Relaxed structures from a DFT study of these cases:
- Hf(NO3)4 adsorbed on a full inhibitor layer of acetic acid (bound by AcOH + OH* → C2H3O2* + H2O; 3.4 per nm²) on amorphous SiO2 with 4.1 OH per nm²
- the reaction O-H* + Hf(NO3)4 → O-Hf(NO3)3* + HNO3 at a full inhibitor layer of acetic acid (bound by AcOH + OH* → C2H3O2* + H2O; 3.4 per nm²) on amorphous SiO2 with 4.1 OH per nm²
- the reaction [C2H3O2]* + Hf(NO3)4 → NO3* + [C2H3O2]Hf(NO3)3 at a full inhibitor layer of acetic acid (bound by AcOH + OH* → C2H3O2* + H2O; 3.4 per nm²) on amorphous SiO2 with 4.1 OH per nm²
- Hf(NO3)4 adsorbed on a full inhibitor layer of acetic acid (bound by AcOH + OH* → C2H3O2* + H2O; 3.4 per nm²), less one molecule per cell, on amorphous SiO2 with 4.1 OH per nm²
- the reaction O-H* + Hf(NO3)4 → O-Hf(NO3)3* + HNO3 at a full inhibitor layer of acetic acid (bound by AcOH + OH* → C2H3O2* + H2O; 3.4 per nm²), less one molecule per cell, on amorphous SiO2 with 4.1 OH per nm²
- the reaction [C2H3O2]* + Hf(NO3)4 → NO3* + [C2H3O2]Hf(NO3)3 at a full inhibitor layer of acetic acid (bound by AcOH + OH* → C2H3O2* + H2O; 3.4 per nm²), less one molecule per cell, on amorphous SiO2 with 4.1 OH per nm²

They can include metastable forms and reference structures, such as a clean host or a free molecule. Learned potentials proposed many of the starting structures, and made any amorphous part.

A slab (C10H22HfN4O77Si29), relaxed in r2SCAN+rVV10 with the first 34 atoms held:
143
Lattice="12.0481 0 0 -0.1842 12.0409 0 0 0 30" pbc="T T F"
H 6.495 8.504 6
H 1.397 2.37 6.221
H 5.891 4.253 6.189
H 11.44 11.547 6.236
O 0.269 11.591 6.618
O 0.771 2.226 6.933
O 8.161 3.645 7.092
H 10.633 4.226 7.212
Si 6.606 3.958 7.436
Si 6.571 8.685 7.449
Si 0.771 0.764 7.654
O 7.192 10.182 7.744
H 2.94 4.14 7.884
Si 9.444 3.98 8.027
O 5.941 2.668 8.148
O 7.549 7.546 8.092
O 5.076 8.57 8.086
O 2.237 0.405 8.21
O 6.488 5.182 8.481
O 9.145 0.083 8.704
O 11.695 0.874 8.784
O 9.067 5.368 8.81
O 3.884 10.753 8.875
O 9.703 2.679 8.951
Si 7.654 6.183 8.968
Si 7.948 10.878 9.001
Si 3.326 0.06 9.346
Si 10.2 1.178 9.301
Si 4.285 9.267 9.312
O 8.806 9.659 9.647
O 2.968 8.441 9.835
O 6.863 11.426 10.101
O 5.329 9.28 10.562
O 2.308 11.819 10.685
Si 3.005 4.295 9.33
O 2.996 5.89 9.471
O 4.473 1.163 9.658
Si 5.356 2.517 9.66
O 4.379 3.749 9.988
O 1.799 3.574 10.14
O 7.307 6.459 10.515
Si 2.837 7.023 10.581
O 6.535 2.625 10.783
O 10.338 1.108 10.908
Si 9.189 9.48 11.218
O 1.402 6.782 11.302
O 10.666 10.016 11.501
O 11.744 3.279 11.573
O 4.128 7.03 11.582
Si 1.317 3.308 11.669
O 9.011 7.967 11.736
Si 7.108 11.498 11.704
O 9.041 3.181 11.768
Si 10.459 2.375 11.926
Si 4.973 8.391 11.919
Si 7.602 2.457 11.986
Si 7.674 7.078 11.951
Si 1.998 0.285 12.136
O 7.935 0.877 12.085
O 8.158 10.359 12.092
O 1.972 1.917 12.215
O 0.304 11.817 12.298
O 6.409 7.939 12.516
O 1.747 4.572 12.616
O 5.849 11.329 12.718
Si 1.205 6.103 12.778
Si 11.409 10.63 12.797
O 4.011 9.236 12.898
O 8.006 5.916 13.008
O 2.761 11.58 13.217
O 10.723 1.843 13.426
O 11.739 6.067 13.394
O 0.21 9.385 13.376
O 7.062 2.836 13.475
O 1.937 7.231 13.705
O 10.334 11.274 13.858
Si 3.348 10.269 13.961
Si 5.863 11.403 14.347
Si 1.132 8.491 14.362
Si 10.251 0.721 14.469
H 4.771 5.637 14.485
Si 8.555 5.666 14.5
O 9.222 4.204 14.586
Si 7.354 1.959 14.818
O 7.221 10.513 14.796
O 6.176 0.855 14.888
O 8.726 1.092 14.876
Si 11.281 6.497 14.905
O 9.689 6.777 14.894
O 2.271 9.496 14.901
O 4.539 10.746 14.937
O 1.01 0.322 15.15
O 0.067 7.81 15.397
H 9.466 3.889 15.483
O 1.603 4.966 15.53
O 7.268 5.733 15.517
C 4.912 6.035 15.495
H 9.139 9.077 15.491
C 6.262 6.659 15.566
O 6.495 7.836 15.65
H 4.138 6.765 15.709
O 11.012 0.775 15.938
O 11.492 5.296 16.023
C 0.265 0.405 16.094
C 7.498 10.295 16.055
O 7.097 2.846 16.174
C 0.647 4.693 16.213
H 4.84 5.187 16.176
C 8.785 9.632 16.352
H 9.51 10.416 16.6
O 6.71 10.707 16.916
O 9.097 3.328 17.074
C 7.889 3.295 17.169
H 8.677 8.991 17.224
H 1.513 3.1 17.32
H 11.755 3.113 17.278
C 0.615 3.713 17.334
C 0.621 0.1 17.508
H 1.512 12.013 17.596
H -0.072 11.219 17.804
O 4.486 12.017 17.807
H 6.821 4.834 18.112
O 4.738 9.322 18.055
H 0.256 0.878 18.177
C 7.12 3.805 18.336
H 0.568 4.266 18.275
O 5.223 7.217 18.373
O 3.65 1.787 18.491
H 6.219 3.224 18.513
N 5.47 8.378 18.502
O 7.514 0.693 18.638
N 4.437 0.905 18.678
O 9.692 0.591 18.826
N 8.619 0.069 18.874
Hf 6.019 10.938 18.951
O 6.524 8.808 19.124
H 7.758 3.812 19.216
O 8.255 10.873 19.158
O 5.133 0.775 19.737
O 4.56 10.269 20.488
O 6.469 11.031 21.096
N 5.32 10.582 21.483
O 5.007 10.464 22.621

A slab (C10H22HfN4O77Si29), relaxed in r2SCAN+rVV10 with the first 34 atoms held:
143
Lattice="12.0481 0 0 -0.1842 12.0409 0 0 0 30" pbc="T T F"
H 6.495 8.504 6
H 1.397 2.37 6.221
H 5.891 4.253 6.189
H 11.44 11.547 6.236
O 0.269 11.591 6.618
O 0.771 2.226 6.933
O 8.161 3.645 7.092
H 10.633 4.226 7.212
Si 6.606 3.958 7.436
Si 6.571 8.685 7.449
Si 0.771 0.764 7.654
O 7.192 10.182 7.744
H 2.94 4.14 7.884
Si 9.444 3.98 8.027
O 5.941 2.668 8.148
O 7.549 7.546 8.092
O 5.076 8.57 8.086
O 2.237 0.405 8.21
O 6.488 5.182 8.481
O 9.145 0.083 8.704
O 11.695 0.874 8.784
O 9.067 5.368 8.81
O 3.884 10.753 8.875
O 9.703 2.679 8.951
Si 7.654 6.183 8.968
Si 7.948 10.878 9.001
Si 3.326 0.06 9.346
Si 10.2 1.178 9.301
Si 4.285 9.267 9.312
O 8.806 9.659 9.647
O 2.968 8.441 9.835
O 6.863 11.426 10.101
O 5.329 9.28 10.562
O 2.308 11.819 10.685
Si 3.004 4.296 9.331
O 2.992 5.89 9.477
O 4.473 1.164 9.659
Si 5.355 2.519 9.659
O 4.378 3.75 9.988
O 1.799 3.573 10.141
O 7.307 6.458 10.516
Si 2.836 7.025 10.587
O 6.538 2.631 10.778
O 10.335 1.106 10.908
Si 9.193 9.479 11.218
O 1.403 6.788 11.312
O 10.671 10.011 11.503
O 11.744 3.278 11.572
O 4.128 7.034 11.586
Si 1.317 3.309 11.67
O 9.01 7.966 11.735
Si 7.11 11.495 11.703
O 9.046 3.179 11.768
Si 10.462 2.372 11.926
Si 4.973 8.396 11.922
Si 7.604 2.461 11.98
Si 7.672 7.078 11.952
Si 1.994 0.286 12.134
O 7.926 0.879 12.085
O 8.167 10.363 12.093
O 1.971 1.918 12.217
O 0.299 11.823 12.296
O 6.41 7.945 12.516
O 1.744 4.573 12.619
O 5.854 11.309 12.715
Si 1.204 6.103 12.787
Si 11.415 10.627 12.799
O 4.012 9.242 12.902
O 7.992 5.919 13.016
O 2.753 11.582 13.218
O 10.731 1.835 13.425
O 11.737 6.071 13.4
O 0.23 9.387 13.366
O 7.066 2.848 13.468
O 1.938 7.225 13.719
O 10.335 11.264 13.862
Si 3.341 10.273 13.963
H 4.955 5.465 14.294
Si 5.86 11.4 14.342
Si 1.136 8.492 14.367
Si 10.253 0.714 14.466
Si 8.546 5.685 14.511
O 9.219 4.226 14.608
Si 7.359 1.957 14.8
O 7.2 10.501 14.827
O 6.179 0.858 14.86
O 8.727 1.087 14.861
Si 11.27 6.514 14.905
O 9.681 6.805 14.879
O 2.279 9.492 14.908
O 4.526 10.767 14.939
O 0.983 0.19 15.193
C 4.92 5.941 15.278
H 4.083 6.63 15.327
O 0.06 7.826 15.396
H 9.444 3.909 15.511
O 7.278 5.783 15.544
C 6.211 6.646 15.511
O 1.572 4.956 15.554
H 9.101 9.06 15.618
O 6.361 7.829 15.661
O 11.006 0.783 15.942
H 4.79 5.137 16.005
O 11.468 5.332 16.043
C 0.239 0.365 16.127
C 7.428 10.281 16.095
O 7.114 2.843 16.155
C 0.62 4.731 16.259
C 8.711 9.637 16.449
H 9.422 10.436 16.691
O 6.606 10.677 16.929
O 9.092 3.336 17.092
C 7.885 3.244 17.18
H 11.789 3.123 17.328
H 8.577 9.017 17.333
C 0.582 3.811 17.429
H 1.526 3.283 17.517
C 0.602 0.152 17.558
H 0.912 11.224 17.649
O 5.435 0.794 17.835
H 1.339 0.902 17.848
O 4.133 7.722 17.78
O 4.133 9.899 17.982
N 4.664 8.732 18.122
H 11.79 0.213 18.217
O 3.607 1.942 18.179
H 6.06 3.744 18.184
H 0.396 4.395 18.332
N 4.301 0.998 18.427
C 7.108 3.565 18.41
O 7.886 0.229 18.743
O 5.82 8.781 18.683
H 7.56 4.417 18.912
Hf 5.815 11.004 18.908
H 7.178 2.704 19.08
O 4.02 0.102 19.282
N 8.434 11.389 19.315
O 9.603 11.52 19.52
O 7.778 10.322 19.638
O 6.226 0.124 20.788
O 5.077 10.25 20.83
N 5.425 11.291 21.512
O 5.209 11.426 22.671

A slab (C10H22HfN4O77Si29), relaxed in r2SCAN+rVV10 with the first 34 atoms held:
143
Lattice="12.0481 0 0 -0.1842 12.0409 0 0 0 30" pbc="T T F"
H 6.495 8.504 6
H 1.397 2.37 6.221
H 5.891 4.253 6.189
H 11.44 11.547 6.236
O 0.269 11.591 6.618
O 0.771 2.226 6.933
O 8.161 3.645 7.092
H 10.633 4.226 7.212
Si 6.606 3.958 7.436
Si 6.571 8.685 7.449
Si 0.771 0.764 7.654
O 7.192 10.182 7.744
H 2.94 4.14 7.884
Si 9.444 3.98 8.027
O 5.941 2.668 8.148
O 7.549 7.546 8.092
O 5.076 8.57 8.086
O 2.237 0.405 8.21
O 6.488 5.182 8.481
O 9.145 0.083 8.704
O 11.695 0.874 8.784
O 9.067 5.368 8.81
O 3.884 10.753 8.875
O 9.703 2.679 8.951
Si 7.654 6.183 8.968
Si 7.948 10.878 9.001
Si 3.326 0.06 9.346
Si 10.2 1.178 9.301
Si 4.285 9.267 9.312
O 8.806 9.659 9.647
O 2.968 8.441 9.835
O 6.863 11.426 10.101
O 5.329 9.28 10.562
O 2.308 11.819 10.685
Si 3.003 4.294 9.33
O 2.989 5.889 9.476
O 4.473 1.164 9.659
Si 5.356 2.519 9.661
O 4.377 3.75 9.988
O 1.797 3.566 10.136
O 7.313 6.456 10.519
Si 2.835 7.025 10.584
O 6.534 2.631 10.785
O 10.34 1.106 10.909
Si 9.195 9.477 11.217
O 1.401 6.787 11.308
O 10.678 10.003 11.492
O 11.742 3.278 11.575
O 4.126 7.034 11.584
Si 1.316 3.306 11.667
O 9.015 7.965 11.738
Si 7.11 11.495 11.703
O 9.043 3.176 11.773
Si 10.461 2.371 11.93
Si 4.974 8.393 11.921
Si 7.601 2.456 11.987
Si 7.675 7.078 11.957
Si 2 0.284 12.137
O 7.933 0.877 12.076
O 8.166 10.36 12.091
O 1.97 1.916 12.219
O 0.309 11.812 12.303
O 6.411 7.946 12.511
O 1.748 4.57 12.612
O 5.851 11.327 12.719
Si 1.209 6.1 12.781
Si 11.422 10.613 12.79
O 4.016 9.245 12.901
O 8.003 5.923 13.024
O 2.76 11.586 13.226
O 10.739 1.826 13.425
O 11.744 6.065 13.401
O 0.226 9.369 13.369
O 7.06 2.828 13.479
O 1.947 7.22 13.712
O 10.337 11.25 13.844
Si 3.346 10.271 13.966
Si 5.863 11.4 14.347
Si 1.143 8.48 14.367
Si 10.25 0.696 14.452
O 9.263 4.197 14.539
Si 8.574 5.652 14.502
O 8.718 1.052 14.829
Si 7.363 1.939 14.811
O 7.218 10.519 14.799
O 6.169 0.851 14.899
Si 11.291 6.488 14.915
O 9.698 6.765 14.92
O 2.283 9.484 14.906
O 4.534 10.756 14.947
H 4.512 5.882 15.184
O 0.976 0.125 15.262
H 9.527 3.853 15.419
O 0.076 7.805 15.404
H 9.271 9.252 15.404
O 1.624 4.95 15.512
O 6.701 7.799 15.537
O 7.296 5.641 15.55
C 6.397 6.646 15.721
O 10.981 0.752 15.934
O 11.517 5.278 16.024
C 7.511 10.252 16.043
C 5.042 6.158 16.102
C 0.191 0.284 16.162
O 7.192 2.814 16.186
C 0.667 4.659 16.188
C 8.865 9.714 16.298
H 4.488 6.95 16.598
H 9.489 10.567 16.587
H 5.1 5.265 16.72
O 6.687 10.516 16.928
O 9.253 3.196 16.992
H 8.845 9.016 17.13
H 1.529 3.023 17.23
H 11.772 3.039 17.187
C 8.053 3.154 17.165
O 3.727 0.912 17.338
C 0.632 3.636 17.269
C 0.245 12.018 17.6
N 4.588 0.262 17.846
H 11.753 11.099 17.845
H 1.306 11.87 17.778
O 5.801 0.66 17.976
H 0.016 0.758 18.238
H 0.582 4.151 18.232
H 6.869 4.48 18.279
O 4.214 11.119 18.327
C 7.369 3.521 18.433
O 5.513 8.783 18.599
O 8.134 11.963 18.615
H 6.604 2.787 18.679
O 6.811 7.028 18.672
N 6.632 8.203 18.807
Hf 6.284 10.841 19.031
H 8.098 3.626 19.231
O 7.562 9.019 19.174
N 8.647 11.87 19.809
O 9.891 0.295 20.093
O 5.612 0.2 20.545
O 7.894 11.232 20.611
O 5.415 10.13 20.916
N 5.132 11.304 21.38
O 4.646 11.493 22.446

A slab (C10H22O65Si29), relaxed in r2SCAN+rVV10 with the first 34 atoms held:
126
Lattice="12.0481 0 0 -0.1842 12.0409 0 0 0 27.5" pbc="T T F"
H 6.495 8.504 6
H 1.397 2.37 6.221
H 5.891 4.253 6.189
H 11.44 11.547 6.235
O 0.269 11.591 6.618
O 0.771 2.226 6.933
O 8.161 3.645 7.092
H 10.633 4.226 7.212
Si 6.606 3.958 7.436
Si 6.571 8.685 7.449
Si 0.771 0.764 7.654
O 7.192 10.182 7.743
H 2.94 4.14 7.884
Si 9.444 3.98 8.027
O 5.941 2.668 8.148
O 7.549 7.546 8.092
O 5.076 8.57 8.086
O 2.237 0.405 8.21
O 6.488 5.182 8.481
O 9.145 0.083 8.704
O 11.695 0.874 8.784
O 9.067 5.368 8.81
O 3.884 10.753 8.875
O 9.703 2.679 8.951
Si 7.654 6.183 8.968
Si 7.948 10.878 9
Si 3.326 0.06 9.347
Si 10.2 1.178 9.301
Si 4.285 9.267 9.312
O 8.806 9.659 9.647
O 2.968 8.441 9.835
O 6.863 11.426 10.101
O 5.329 9.28 10.562
O 2.308 11.819 10.685
Si 3.004 4.296 9.329
O 3 5.89 9.475
O 4.472 1.164 9.659
Si 5.353 2.519 9.656
O 4.375 3.749 9.989
O 1.797 3.573 10.136
O 7.306 6.46 10.515
Si 2.844 7.025 10.584
O 6.543 2.645 10.761
O 10.337 1.104 10.908
Si 9.2 9.482 11.215
O 1.407 6.786 11.302
O 10.686 10.002 11.487
O 11.747 3.278 11.572
O 4.132 7.039 11.587
Si 1.321 3.307 11.665
O 9.013 7.969 11.732
Si 7.104 11.487 11.713
O 9.05 3.179 11.762
Si 10.464 2.372 11.923
Si 7.674 7.084 11.949
Si 4.975 8.403 11.927
Si 7.602 2.467 11.965
Si 2.001 0.284 12.137
O 7.906 0.885 12.077
O 8.189 10.376 12.09
O 1.974 1.918 12.216
O 0.307 11.819 12.304
O 6.413 7.947 12.52
O 1.754 4.572 12.612
O 5.872 11.272 12.743
Si 1.212 6.103 12.773
Si 11.417 10.621 12.788
O 4.009 9.244 12.906
O 7.995 5.92 13.011
O 2.755 11.586 13.226
O 10.735 1.834 13.421
O 7.055 2.877 13.442
O 11.747 6.067 13.388
O 0.22 9.379 13.37
O 1.946 7.223 13.708
H 5.41 5.307 13.786
O 10.333 11.261 13.843
Si 3.356 10.28 13.974
Si 10.223 0.707 14.441
Si 1.145 8.49 14.36
Si 5.886 11.383 14.384
Si 8.543 5.696 14.509
O 9.2 4.228 14.609
H 4.107 6.131 14.696
O 6.126 0.888 14.802
O 8.699 1.096 14.808
Si 7.327 1.953 14.757
C 5.062 5.618 14.774
Si 11.281 6.51 14.89
O 9.697 6.798 14.872
O 2.274 9.498 14.905
O 7.173 10.501 14.913
O 4.524 10.773 14.96
O 0.972 0.26 15.235
H 4.948 4.705 15.363
C 6.079 6.5 15.416
O 0.08 7.809 15.396
H 9.431 3.9 15.503
O 1.587 4.916 15.518
O 7.315 5.894 15.565
H 9.416 9.578 15.7
O 5.898 7.605 15.836
O 10.949 0.762 15.931
O 11.483 5.302 16.011
C 0.176 0.353 16.135
O 7.115 2.842 16.125
C 0.613 4.657 16.181
C 7.575 10.524 16.216
H 8.207 8.535 16.428
C 8.654 9.531 16.478
O 7.086 11.274 17.023
O 9.111 3.226 17.081
H 1.428 3.008 17.241
H 11.675 3.045 17.157
C 7.907 3.106 17.174
C 0.539 3.633 17.263
H 9.08 9.696 17.464
C 0.442 0.013 17.565
H 1.327 11.964 17.734
H 11.829 11.093 17.775
H -0.01 0.747 18.23
H 0.472 4.147 18.226
H 6.388 4.047 18.3
C 7.134 3.262 18.438
H 6.596 2.335 18.642
H 7.798 3.512 19.259

A slab (C10H22O65Si29), relaxed in r2SCAN+rVV10 with the first 34 atoms held:
126
Lattice="12.0481 0 0 -0.1842 12.0409 0 0 0 27.5" pbc="T T F"
H 6.495 8.504 6
H 1.397 2.37 6.221
H 5.891 4.253 6.189
H 11.44 11.547 6.235
O 0.269 11.591 6.618
O 0.771 2.226 6.933
O 8.161 3.645 7.092
H 10.633 4.226 7.212
Si 6.606 3.958 7.436
Si 6.571 8.685 7.449
Si 0.771 0.764 7.654
O 7.192 10.182 7.743
H 2.94 4.14 7.884
Si 9.444 3.98 8.027
O 5.941 2.668 8.148
O 7.549 7.546 8.092
O 5.076 8.57 8.086
O 2.237 0.405 8.21
O 6.488 5.182 8.481
O 9.145 0.083 8.704
O 11.695 0.874 8.784
O 9.067 5.368 8.81
O 3.884 10.753 8.875
O 9.703 2.679 8.951
Si 7.654 6.183 8.968
Si 7.948 10.878 9
Si 3.326 0.06 9.347
Si 10.2 1.178 9.301
Si 4.285 9.267 9.312
O 8.806 9.659 9.647
O 2.968 8.441 9.835
O 6.863 11.426 10.101
O 5.329 9.28 10.562
O 2.308 11.819 10.685
Si 3.013 4.298 9.327
O 3.018 5.894 9.46
O 4.472 1.162 9.658
Si 5.355 2.515 9.654
O 4.38 3.746 9.991
O 1.801 3.588 10.138
O 7.305 6.451 10.52
Si 2.849 7.021 10.575
O 6.55 2.623 10.752
O 10.344 1.114 10.909
Si 9.19 9.474 11.22
O 1.41 6.772 11.284
O 10.666 10.016 11.514
O 11.749 3.292 11.566
O 4.132 7.034 11.582
Si 1.323 3.318 11.665
O 9.002 7.959 11.734
Si 7.107 11.489 11.71
O 9.044 3.192 11.757
Si 10.462 2.391 11.914
Si 4.969 8.4 11.922
Si 7.606 2.457 11.96
Si 7.658 7.077 11.957
Si 1.998 0.291 12.135
O 7.931 0.877 12.078
O 8.171 10.361 12.092
O 1.973 1.925 12.209
O 0.303 11.828 12.311
O 6.406 7.956 12.521
O 1.759 4.576 12.621
O 5.868 11.286 12.735
Si 1.22 6.111 12.766
Si 11.391 10.653 12.81
O 3.993 9.249 12.884
O 7.963 5.922 13.041
O 2.761 11.604 13.227
O 10.711 1.887 13.427
O 7.045 2.863 13.426
O 11.755 6.071 13.38
O 0.183 9.412 13.414
O 1.94 7.255 13.682
O 10.312 11.326 13.855
Si 3.357 10.286 13.957
Si 1.14 8.508 14.359
Si 5.899 11.37 14.375
Si 10.199 0.772 14.459
Si 8.495 5.83 14.555
H 5.255 4.322 14.674
O 6.135 0.863 14.821
Si 7.284 1.993 14.786
O 9.022 4.321 14.822
O 9.718 6.878 14.801
O 8.69 1.181 14.871
Si 11.287 6.53 14.875
O 2.275 9.516 14.896
O 7.218 10.507 14.873
O 4.544 10.735 14.944
H 4.511 2.802 15.145
O 0.983 0.385 15.21
O 0.104 7.804 15.406
C 4.86 3.764 15.526
O 7.235 6.311 15.523
O 1.56 4.967 15.558
H 9.302 4.203 15.739
O 10.957 0.832 15.936
H 8.792 8.741 15.89
H 4.025 4.304 15.962
O 11.437 5.307 15.988
C 0.198 0.451 16.121
O 7.062 2.904 16.119
H 9.618 10.259 16.093
C 0.58 4.704 16.212
C 7.509 10.419 16.206
C 5.937 3.566 16.548
C 8.774 9.67 16.459
C 7.47 6.396 16.868
O 6.797 10.909 17.042
H 11.691 3.081 17.216
H 6.178 8.058 17.179
C 0.514 3.726 17.336
O 8.493 5.966 17.342
H 1.43 3.145 17.381
C 0.492 0.1 17.543
H 5.451 6.482 17.471
H 8.886 9.48 17.522
C 6.361 7.067 17.599
H 1.565 0.084 17.711
O 5.897 3.966 17.676
H -0.094 11.141 17.732
H -0.011 0.779 18.229
H 0.377 4.274 18.271
H 6.604 7.137 18.654

A slab (C10H22HfN4O77Si29), relaxed in r2SCAN+rVV10 with the first 34 atoms held:
143
Lattice="12.0481 0 0 -0.1842 12.0409 0 0 0 30" pbc="T T F"
H 6.495 8.504 6
H 1.397 2.37 6.221
H 5.891 4.253 6.189
H 11.44 11.547 6.235
O 0.269 11.591 6.618
O 0.771 2.226 6.933
O 8.161 3.645 7.092
H 10.633 4.226 7.212
Si 6.606 3.958 7.436
Si 6.571 8.685 7.449
Si 0.771 0.764 7.654
O 7.192 10.182 7.744
H 2.94 4.14 7.884
Si 9.444 3.98 8.027
O 5.941 2.668 8.148
O 7.549 7.546 8.092
O 5.076 8.57 8.086
O 2.237 0.405 8.21
O 6.488 5.182 8.481
O 9.145 0.083 8.704
O 11.695 0.874 8.784
O 9.067 5.368 8.81
O 3.884 10.753 8.875
O 9.703 2.679 8.951
Si 7.654 6.183 8.968
Si 7.948 10.878 9.001
Si 3.326 0.06 9.346
Si 10.2 1.178 9.301
Si 4.285 9.267 9.312
O 8.806 9.659 9.647
O 2.968 8.441 9.835
O 6.863 11.426 10.101
O 5.329 9.28 10.562
O 2.308 11.819 10.685
Si 3.006 4.311 9.322
O 3.036 5.906 9.443
O 4.473 1.162 9.657
Si 5.346 2.52 9.651
O 4.365 3.745 9.988
O 1.785 3.624 10.134
O 7.361 6.381 10.565
Si 2.843 7.021 10.567
O 6.533 2.652 10.753
O 10.325 1.099 10.91
O 1.394 6.77 11.247
Si 9.199 9.466 11.221
O 11.738 3.282 11.55
O 10.683 9.992 11.503
O 4.118 7.036 11.585
O 9.05 3.21 11.668
Si 1.308 3.345 11.66
Si 7.115 11.488 11.704
O 8.988 7.958 11.751
Si 10.447 2.393 11.891
Si 7.614 2.495 11.934
Si 4.953 8.407 11.915
Si 7.659 7.057 12.007
Si 1.973 0.317 12.116
O 7.87 0.903 12.09
O 8.209 10.391 12.088
O 1.972 1.952 12.191
O 0.27 11.873 12.269
O 6.393 7.961 12.487
O 1.702 4.608 12.622
Si 1.184 6.157 12.748
O 5.876 11.189 12.697
Si 11.379 10.684 12.792
O 3.979 9.257 12.881
O 2.729 11.623 13.206
O 7.924 6.051 13.281
O 11.705 6.191 13.323
O 10.621 1.934 13.427
O 7.174 2.987 13.417
O 0.203 9.48 13.42
O 1.934 7.312 13.627
O 10.272 11.353 13.804
Si 3.333 10.316 13.932
Si 1.15 8.55 14.348
Si 5.859 11.411 14.318
Si 10.145 0.779 14.442
O 6.027 0.949 14.544
Si 7.229 2 14.712
H 4.358 3.146 14.733
O 9.736 7.172 14.73
Si 8.294 6.457 14.822
Si 11.254 6.65 14.83
O 8.617 1.155 14.851
O 2.294 9.535 14.902
O 4.514 10.791 14.91
O 7.179 10.66 14.985
O 0.944 0.342 15.137
H 5.23 4.621 15.144
O 7.039 7.527 15.182
O 1.47 5.138 15.399
O 0.142 7.846 15.405
H 4.635 8.082 15.376
C 4.669 3.787 15.565
O 10.939 0.833 15.89
O 11.336 5.34 15.85
O 6.848 2.841 16.039
C 0.516 4.774 16.045
C 0.183 0.449 16.066
H 3.78 4.144 16.076
O 8.315 5.457 16.084
H 9.128 9.665 16.244
H 9.018 4.21 16.273
C 6.508 7.786 16.348
C 7.353 10.891 16.329
C 5.082 8.175 16.36
C 5.522 2.987 16.496
O 9.462 3.291 16.53
H 4.982 9.2 16.724
C 8.663 10.431 16.862
H 9.32 11.303 16.908
H 11.757 3.05 16.982
H 1.501 3.195 17.045
O 6.498 11.44 16.973
C 0.554 3.726 17.097
H 4.563 7.531 17.073
O 9.832 7.408 17.407
O 7.158 7.698 17.399
C 0.504 0.161 17.493
O 5.202 2.503 17.531
H 1.579 0.186 17.647
N 8.869 2.882 17.651
H -0.049 11.197 17.725
O 6.161 5.332 17.796
H 8.512 10.098 17.886
O 9.04 1.76 18.004
H 0.449 4.2 18.075
H -0.009 0.853 18.161
Hf 8.275 5.987 18.208
O 8.169 3.715 18.264
N 9.935 8.066 18.505
O 10.304 5.207 18.654
O 10.728 8.942 18.679
N 5.706 5.773 18.919
O 4.555 5.743 19.223
O 9.087 7.68 19.392
O 6.635 6.264 19.659
N 10.067 4.899 19.901
O 8.878 5.181 20.251
O 10.893 4.408 20.605
